Relaxed structures: amorphous Zr68Hf16Y16 oxide

A learned potential made each cell by melting and quenching, and DFT then relaxed it at 0 K.

A cell of the glass, with its volume free (Hf5O65Y6Zr23), relaxed in r2SCAN+rVV10:
99
Lattice="10.7628 0 0 0 10.7628 0 0 0 10.7628" pbc="T T T"
O 1.139 9.109 0.032
O 9.819 4.601 0.188
Zr 7.027 0.637 0.289
O 8.666 1.834 0.279
Y 3.221 9.798 0.344
O 7.303 5.713 0.368
Zr 5.796 7.543 0.62
O 4.753 5.781 0.93
O 1.71 6.383 1.041
O 1.7 3.376 1.2
Zr 10.178 2.855 1.263
O 4.973 0.619 1.404
Hf 3.707 2.323 1.538
O 7.035 9.152 1.46
Zr 0.648 8.162 1.701
Zr 8.719 5.655 1.799
O 4.562 8.636 1.836
O 5.593 3.395 1.909
O 9.4 7.584 1.856
O 10.402 10.016 2.213
O 7.425 0.659 2.433
O 8.367 3.601 2.493
O 10.493 4.728 2.528
O 2.06 9.454 2.481
Zr 1.753 5.045 2.746
Hf 5.608 10.076 2.837
Zr 8.651 9.377 2.928
O 2.756 1.284 3.03
O 7.01 6.203 2.992
O 10.633 2.077 3.099
O 3.372 3.739 3.114
Zr 5.053 5.253 3.259
O 3.359 6.235 3.259
Zr 6.815 2.455 3.38
Zr 0.922 0.281 3.556
O 0.931 7.08 3.579
O 5.354 1.168 4.094
Y 2.934 8.172 4.142
Zr 9.816 3.611 4.288
O 7.051 9.442 4.284
O 4.487 9.514 4.38
O 9.705 10.648 4.531
O 5.466 3.725 4.55
O 9.125 8.059 4.561
O 0.962 4.57 4.738
Zr 3.612 2.286 4.798
O 9.168 5.557 4.813
O 7.973 2.703 4.955
O 5.392 6.413 5.015
Zr 7.438 6.759 5.095
O 1.597 9.953 5.151
O 1.573 1.816 5.393
Zr 0.204 6.629 5.465
Y 5.653 10.481 5.834
O 3.185 3.76 6.133
O 2.343 7.325 6.083
Zr 9.209 9.557 6.067
O 10.025 3.053 6.216
O 3.869 0.841 6.429
O 7.204 5.303 6.54
Y 5.004 4.839 6.721
O 10.535 8.163 6.738
Zr 1.864 0.262 6.847
Zr 1.193 3.524 6.752
O 7.582 10.44 6.935
Zr 7.921 3.282 6.97
O 7.737 7.813 6.996
O 0.428 5.395 7.131
O 5.874 2.784 7.17
O 5.081 8.947 7.372
O 10.566 10.709 7.703
Zr 3.311 7.845 7.753
O 2.34 2.019 8.074
O 3.923 6.013 8.25
O 2.366 9.657 8.244
O 8.165 1.932 8.316
O 8.828 4.601 8.33
Zr 7.696 6.26 8.457
Zr 6.798 9.39 8.497
Y 4.641 1.722 8.658
O 0.082 2.981 8.687
O 6.139 4.963 8.866
Y 0.245 8.654 8.879
O 1.721 7.116 9.028
Hf 10.568 5.219 9.126
Zr 9.663 1.186 9.214
O 9.551 6.968 9.239
O 1.741 4.627 9.407
O 6.778 7.744 9.614
O 5.593 10.609 9.562
O 8.319 10.305 9.731
Hf 1.778 2.683 9.931
O 6.158 2.291 10.236
Zr 3.054 5.963 10.201
O 4.09 7.909 10.16
O 3.904 3.7 10.364
O 3.106 1.241 10.59
O 0.345 1.489 10.736
Hf 5.908 4.219 10.679

A cell of the glass, with its volume free (Hf6O64Y4Zr23), relaxed in r2SCAN+rVV10:
97
Lattice="10.5268 0 0 0 10.5268 0 0 0 10.5268" pbc="T T T"
Zr 8.286 2.541 0.128
O 1.347 7.601 0.067
O 8.291 4.539 0.169
Y 8.531 9.097 0.32
O 6.749 6.902 0.435
Hf 1.848 3.444 0.487
O 10.404 2.416 0.567
O 3.115 5 0.582
O 0.381 5.205 0.565
O 10.48 10.144 0.585
Hf 1.865 9.501 0.659
Hf 5.093 2.778 0.77
Zr 5.204 9.028 0.803
Zr 5.055 5.959 1.253
O 5.188 0.74 1.382
O 8.412 0.87 1.362
Hf 9.08 5.809 1.569
O 6.921 2.726 1.74
Zr 1.748 6.222 1.73
O 3.308 2.552 1.801
O 6.954 9.333 1.858
O 3.556 9.415 1.921
O 8.999 7.811 2.236
Zr 10.264 1.129 2.303
O 5.158 4.193 2.32
O 1.581 0.325 2.45
O 1.585 8.175 2.451
O 9.158 3.945 2.583
O 1.582 4.095 2.57
O 5.352 7.595 2.632
Zr 6.859 0.694 2.762
O 7.37 5.762 2.81
Zr 3.548 0.728 2.866
O 3.398 5.997 2.96
O 0.094 6.15 3.172
Zr 7.27 7.854 3.447
O 9.493 10.138 3.405
Zr 7.135 3.821 3.574
Zr 3.536 3.916 3.681
Zr 0.059 8.394 3.785
O 5.315 1.749 3.852
O 0.213 2.223 3.944
O 7.984 1.788 4.055
Zr 10.522 4.235 4.087
Y 3.516 7.941 4.088
O 6.939 9.83 4.358
O 4.074 10.024 4.435
O 2.954 1.961 4.572
O 5.436 4.388 4.828
O 9 7.945 4.952
O 8.534 4.303 5.069
O 1.539 7.929 5.125
Zr 8.621 0.169 5.307
O 2.582 4.639 5.281
O 6.877 6.915 5.306
O 0.064 10.023 5.629
Zr 4.578 0.939 5.773
Y 1.054 1.458 5.8
O 4.27 7.345 6.12
O 0.35 3.893 6.209
Zr 5.499 5.811 6.268
O 9.312 1.665 6.487
O 2.612 10.504 6.631
Zr 8.282 7.55 6.794
O 6.317 1.733 6.893
Hf 1.262 8.854 6.928
Zr 8.951 3.683 7.003
O 7.82 9.579 6.962
O 3.771 2.37 7.091
Zr 2.324 4.032 7.222
O 6.891 4.416 7.577
O 4.202 4.869 7.667
O 10.123 7.985 7.68
O 4.88 10.328 7.671
O 1.4 2.124 7.949
O 9.035 5.72 7.853
O 6.475 7.054 7.921
O 2.153 7.431 8.039
Zr 5.374 3.213 8.207
Hf 6.867 0.261 8.311
Y 4.316 8.078 8.347
Zr 3.022 0.793 8.609
O 1.168 10.078 8.662
O 9.234 2.836 8.832
O 1.4 4.724 8.834
Zr 0.443 6.532 9.102
O 8.673 0.342 9.318
Zr 0.05 1.127 9.307
Zr 7.379 5.788 9.38
O 6.472 1.982 9.625
O 3.86 2.593 9.623
O 6.404 9.393 9.683
O 3.532 9.72 9.861
O 5.717 4.516 10.135
O 9.127 6.987 10.142
O 1.912 1.251 10.382
O 4.273 7.37 10.517

A cell of the glass, with its volume free (Hf5O65Y6Zr23), relaxed in r2SCAN+rVV10:
99
Lattice="10.8116 0 0 0 10.8116 0 0 0 10.8116" pbc="T T T"
Y 10.293 0.599 0.209
O 1.295 4.497 0.23
O 9.208 5.587 0.324
O 6.175 7.97 0.271
O 1.453 1.71 0.392
O 10.06 2.912 0.46
O 3.722 7.743 0.467
Hf 1.936 8.723 0.482
O 5.075 1.491 0.917
O 7.119 2.795 0.969
Zr 3.162 0.947 1.187
O 6.644 5.406 1.16
O 8.866 7.908 1.193
Zr 5.154 3.718 1.294
Zr 8.59 4.024 1.413
O 7.289 10.667 1.455
O 4.016 5.406 1.591
Zr 10.533 6.741 1.72
Zr 1.02 3.313 1.816
Zr 5.201 6.997 1.796
O 1.936 10.25 1.844
O 9.945 10.382 2.136
O 2.911 2.743 2.276
O 1.312 7.892 2.329
O 10.617 4.846 2.498
Zr 8.281 9.246 2.599
Zr 6.074 0.95 2.769
O 4.097 0.286 2.996
O 10.391 2.225 2.971
O 5.32 2.899 3.243
O 6.767 7.539 3.209
O 4.25 8.147 3.225
O 8.296 4.313 3.404
O 9.464 7.243 3.635
Zr 2.7 9.466 3.608
Zr 10.64 0.437 3.897
O 6.656 10.025 3.894
O 7.581 1.61 4.006
O 1.747 0.48 4.326
Zr 7.688 6.052 4.343
Y 3.235 2.231 4.509
O 9.255 9.746 4.493
O 1.295 3.463 4.582
Zr 10.075 3.576 4.66
O 5.938 5.375 4.873
Zr 5.531 8.484 4.896
O 1.475 8.604 4.977
O 10.768 5.512 5.193
Y 6.472 3.199 5.263
Zr 10.66 7.475 5.314
O 3.858 9.623 5.337
Hf 7.846 0.174 5.432
O 9.796 1.436 5.475
O 5.052 1.487 5.608
O 8.369 4.567 5.823
O 7.126 7.39 5.959
O 4.365 7.244 6.132
O 3.343 3.846 6.188
O 6.393 9.821 6.404
Zr 1.541 4.647 6.491
Zr 2.764 8.404 6.744
O 7.492 1.658 6.804
O 10.608 3.516 6.815
O 1.448 6.775 6.798
O 9.502 7.403 6.965
Zr 5.678 5.994 7.148
O 5.867 4.006 7.232
O 8.886 10.264 7.153
Zr 5.134 0.501 7.381
O 1.164 9.612 7.46
Zr 7.768 8.622 7.641
Zr 9.359 1.507 7.724
Hf 9.056 5.004 7.67
O 3.197 1.485 7.785
O 3.81 9.801 7.919
Zr 4.157 3.407 8.239
O 5.95 7.742 8.358
O 2.044 4.049 8.49
O 4.242 5.57 8.461
O 7.536 5.852 8.634
Zr 1.992 0.113 8.693
O 10.697 5.497 8.677
Y 0.2 7.825 8.721
O 0.427 1.561 8.769
O 5.506 1.911 8.755
O 9.077 3.349 8.783
O 2.689 7.866 9.011
O 6.117 10.167 9.081
O 8.781 8.207 9.359
O 8.774 0.763 9.523
Hf 0.299 3.599 9.484
Zr 4.699 8.749 9.57
O 0.67 9.787 10.074
Y 2.925 5.704 10.221
Y 6.785 1.043 10.294
O 4.156 3.716 10.343
O 3.281 10.337 10.396
Hf 7.772 6.876 10.473
O 0.773 7.139 10.773

A cell of the glass, with its volume free (Hf5O65Y6Zr23), relaxed in r2SCAN+rVV10:
99
Lattice="10.8178 0 0 0 10.8178 0 0 0 10.8178" pbc="T T T"
O 5.897 8.747 -0.001
O 0.984 9.122 0.018
O 3.436 9.937 0.01
O 4.753 3.59 0.072
O 6.058 0.72 0.265
O 9.966 4.633 0.326
O 6.906 6.207 0.323
Zr 2.863 7.977 0.377
O 4.263 6.46 0.463
O 2.846 1.907 0.596
Zr 10.093 2.368 0.589
Hf 9.85 9.461 0.745
O 0 0.464 0.865
O 8.214 2.05 0.987
Zr 1.201 4.879 1.32
O 1.567 6.916 1.536
Zr 8.844 6.322 1.61
O 6.072 2.778 1.936
Hf 5.556 7.181 1.905
O 8.328 10.157 1.855
Zr 4.053 2.508 2.124
O 4.042 8.5 2.242
Zr 6.822 0.702 2.308
O 0.197 3.071 2.279
O 9.943 8.125 2.273
O 4.784 0.585 2.55
O 2.519 4.023 2.555
O 7.459 7.515 2.606
O 10.585 5.737 2.796
O 8.237 4.803 2.878
O 2.423 1.157 3.092
O 5.251 5.786 3.273
Zr 3.381 10.181 3.44
Hf 0.886 7.405 3.561
O 7.643 1.908 3.694
Zr 8.426 9.032 3.749
O 1.487 9.377 3.81
Y 6.501 3.856 3.936
O 6.691 10.113 3.893
Zr 1.355 2.545 3.993
O 4.402 3.227 3.996
O 2.581 6.654 4.056
Zr 9.655 4.742 4.36
O 9.593 10.731 4.418
Zr 3.684 5.126 4.673
O 10.205 8.277 4.764
O 10.27 2.887 4.904
O 2.028 3.97 5.193
Zr 8.663 1.57 5.336
O 3.837 10.478 5.294
O 0.136 6 5.369
O 8.362 5.727 5.51
O 7.715 8.313 5.613
Zr 0.292 10.059 5.65
O 1.45 1.003 5.769
O 5.46 4.715 5.889
O 4.95 7.932 5.888
O 7.542 3.166 6.032
Y 5.908 9.901 5.999
Zr 9.522 7.256 6.422
O 7.434 0.501 6.516
Y 6.472 6.568 6.466
O 4.704 1.761 6.627
O 3.149 6.022 6.629
O 1.758 8.853 6.709
O 9.864 0.843 6.977
Hf 3.1 0.709 7.085
Y 1.335 4.973 7.056
O 9.94 9.157 7.162
Zr 5.919 3.107 7.302
Zr 3.481 7.892 7.267
O 2.126 2.807 7.771
O 10.329 3.897 7.799
O 4.206 9.881 7.796
O 10.755 6.58 8.022
Zr 0.217 2.05 8.099
O 8.096 6.858 8.064
Zr 8.279 0.329 8.353
O 4.469 4.113 8.466
O 5.484 6.958 8.53
O 6.735 9.645 8.462
O 1.28 0.089 8.561
Y 0.598 8.612 8.687
O 6.569 1.591 8.783
O 3.634 1.137 9.147
Y 9.23 5.211 9.117
O 7.048 4.214 9.239
O 2.638 7.689 9.18
O 9.305 1.806 9.384
Hf 3.039 3.101 9.678
Zr 7.392 8.075 9.65
O 8.954 9.704 9.75
Zr 5.118 10.427 9.688
Zr 5.329 5.447 9.84
O 0.926 2.316 10.028
O 2.063 4.747 10.343
Zr 1.822 0.365 10.542
Zr 6.655 2.623 10.653
O 9.184 7.414 10.662

A cell of the glass, with its volume free (Hf6O67Y6Zr23), relaxed in r2SCAN+rVV10:
102
Lattice="10.9382 0 0 0 10.9382 0 0 0 10.9382" pbc="T T T"
Hf 7.182 2.521 0.002
O 9.199 1.529 0.358
O 5.889 6.299 0.433
Y 3.112 2.399 0.66
Zr 10.194 5.374 0.673
O 6.798 0.378 0.798
O 5.53 3.402 0.762
Zr 3.988 5.908 0.912
Zr 1.809 8.347 0.874
O 7.625 8.826 0.921
O 0.72 6.662 1.114
O 9.824 10.047 1.422
O 4.338 0.436 1.628
Zr 0.094 0.839 1.563
O 2.845 4.264 1.64
O 1.497 10.319 1.568
O 3.548 7.722 1.724
O 7.388 2.436 2.323
O 9.522 6.941 2.296
O 10.83 4.382 2.398
O 1.81 1.822 2.513
Zr 6.112 0.88 2.747
Zr 5.965 4.202 2.701
Zr 8.654 8.673 2.676
O 4.727 5.777 2.858
O 7.753 4.999 3.065
O 10.016 1.351 3.23
O 1.464 8.256 3.151
O 4.967 2.517 3.315
Y 2.842 10.747 3.281
Hf 1.736 3.733 3.372
Zr 0.303 6.677 3.456
Y 9.251 3.396 3.641
O 7.401 10.444 3.589
O 2.021 5.684 3.73
Zr 3.562 7.352 3.921
O 5.086 8.731 3.863
O 9.98 9.47 4.106
O 7.715 7.751 4.18
Zr 9.049 0.287 4.694
O 4.761 0.448 4.673
O 5.931 4.375 4.849
O 2.829 3.089 4.939
O 0.3 3.314 4.937
O 9.497 5.255 4.998
Zr 7.59 5.843 4.97
O 2.853 9.133 5.047
O 1.836 0.442 5.195
O 8.252 2.171 5.235
Zr 6.378 8.961 5.342
Zr 4.737 2.676 5.399
O 0.389 7.03 5.468
O 4.102 6.489 5.558
Y 0.691 9.275 5.628
O 6.57 7.15 6.205
O 7.86 10.224 6.238
O 10.328 0.384 6.255
Zr 1.389 2.154 6.291
Zr 3.647 10.574 6.298
Zr 10.793 5.375 6.654
O 5.967 1.831 6.895
O 7.294 4.715 6.855
O 3.442 1.598 6.996
Hf 5.256 5.746 6.989
O 5.001 9.295 6.971
Hf 7.748 2.689 7.114
O 4.497 3.909 7.115
O 1.374 4.12 7.369
O 10.443 8.981 7.442
O 9.316 6.385 7.647
O 9.512 3.781 7.81
O 2.322 9.856 7.787
Hf 9.153 10.501 7.764
O 0.994 1.478 8.167
O 3.743 6.238 8.175
O 0.872 6.572 8.19
O 8.514 1.37 8.452
Zr 4.678 2.447 8.566
O 6.533 6.409 8.736
Zr 8.123 5.132 8.828
Y 3.657 8.294 8.762
Zr 10.33 7.727 8.949
O 6.762 3.462 9.024
Zr 2.181 5.146 8.985
O 8.424 9.154 9.26
Y 10.387 2.462 9.487
Zr 1.51 10.833 9.46
O 10.334 10.923 9.57
O 3.508 1.022 9.74
O 5.962 1.251 9.708
O 3.48 3.747 9.761
O 5.528 9.013 9.869
O 0.726 8.795 10.061
O 0.444 4.552 10.206
O 8.969 6.625 10.263
Zr 6.917 7.625 10.347
O 2.777 6.755 10.407
O 3.082 9.631 10.484
O 8.672 4.024 10.677
Hf 4.897 10.742 10.691
O 1.092 1.615 10.867
Zr 8.605 10.487 10.892

A cell of the glass, with its volume free (Hf6O66Y4Zr24), relaxed in r2SCAN+rVV10:
100
Lattice="10.8542 0 0 0 10.8542 0 0 0 10.8542" pbc="T T T"
O 5.026 1.4 0.029
Zr 0.9 0.973 0.235
Y 1.709 8.186 0.175
O 8.337 9.815 0.177
O 0.112 9.805 0.293
O 0.116 2.89 0.383
O 3.23 3.737 0.525
O 7.725 2.014 0.726
Zr 4.096 10.421 0.826
O 3.558 8.533 1.442
O 2.425 0.549 1.572
Zr 9.402 2.698 1.648
O 10.151 0.802 1.722
O 1.202 5.081 1.711
O 6.107 7.422 1.707
Y 5.852 2.606 1.815
O 8.762 7.554 1.786
O 8.969 4.79 1.95
O 5.958 4.681 1.986
Hf 10.399 6.264 1.993
Zr 9.602 9.608 1.993
O 5.005 0.504 2.447
Zr 2.878 4.064 2.443
O 0.524 8.171 2.376
Zr 7.235 5.901 2.626
Zr 4.515 7.645 3.022
O 1.646 2.599 3.139
O 7.945 10.098 3.106
O 3.268 5.916 3.2
O 4.201 2.826 3.278
Hf 3.105 1.111 3.534
O 7.154 2.11 3.589
O 9.811 2.844 3.63
O 3.02 9.914 3.684
Zr 6.387 0.098 3.88
O 10.742 5.844 3.981
O 5.447 9.109 4.115
O 10.229 9.983 4.059
O 5.903 6.518 4.179
Zr 1.245 9.4 4.409
O 8.039 5.159 4.604
Zr 1.886 6.151 4.705
O 1.483 0.73 4.808
O 3.111 7.801 4.819
Hf 0.474 2.481 4.903
Zr 8.255 3.098 4.999
O 4.574 0.664 5.12
O 1.699 4.179 5.19
O 0.517 7.671 5.419
O 8.36 7.912 5.506
Zr 8.935 10.063 5.644
Zr 9.573 6.206 5.69
Zr 4.079 9.461 5.666
O 7.09 0.078 5.821
O 9.47 1.461 5.857
Hf 6.546 6.892 6.034
O 9.998 4.031 6.142
O 1.942 9.636 6.374
O 6.831 2.936 6.475
O 5.552 8.433 6.748
O 2.339 6.073 6.792
O 0.985 2.378 7.012
Zr 5.655 1.17 7.105
O 5.348 5.587 7.07
O 9.945 9.663 7.228
Zr 1.175 4.426 7.291
O 7.957 5.892 7.273
Zr 1.337 7.925 7.377
O 4.097 10.529 7.397
O 10.694 6.287 7.465
O 3.931 2.161 7.662
Y 2.164 0.705 7.878
O 3.301 7.97 8.049
Y 9.78 2.246 8.079
Zr 6.678 4.23 8.114
O 6.298 10.59 8.432
Zr 3.971 6.054 8.608
O 2.676 4.287 8.726
Zr 4.837 9.173 8.822
O 6.196 2.266 8.854
O 8.476 3.908 8.89
O 8.643 0.641 9.018
O 0.074 4.243 8.996
O 0.275 0.589 9.122
O 0.666 8.538 9.081
Zr 9.278 5.861 9.207
O 8.745 7.947 9.274
Hf 9.8 9.735 9.335
O 5.17 4.562 9.478
O 5.533 7.363 9.454
Hf 4.126 2.78 9.587
O 2.39 1.753 9.857
O 3.144 9.886 9.958
Zr 7.026 0.578 10.188
O 2.56 6.353 10.17
Zr 1.415 4.657 10.521
O 7.751 5.958 10.514
O 5.809 9.68 10.728
O 10.737 6.242 10.757
Zr 7.206 7.853 10.795
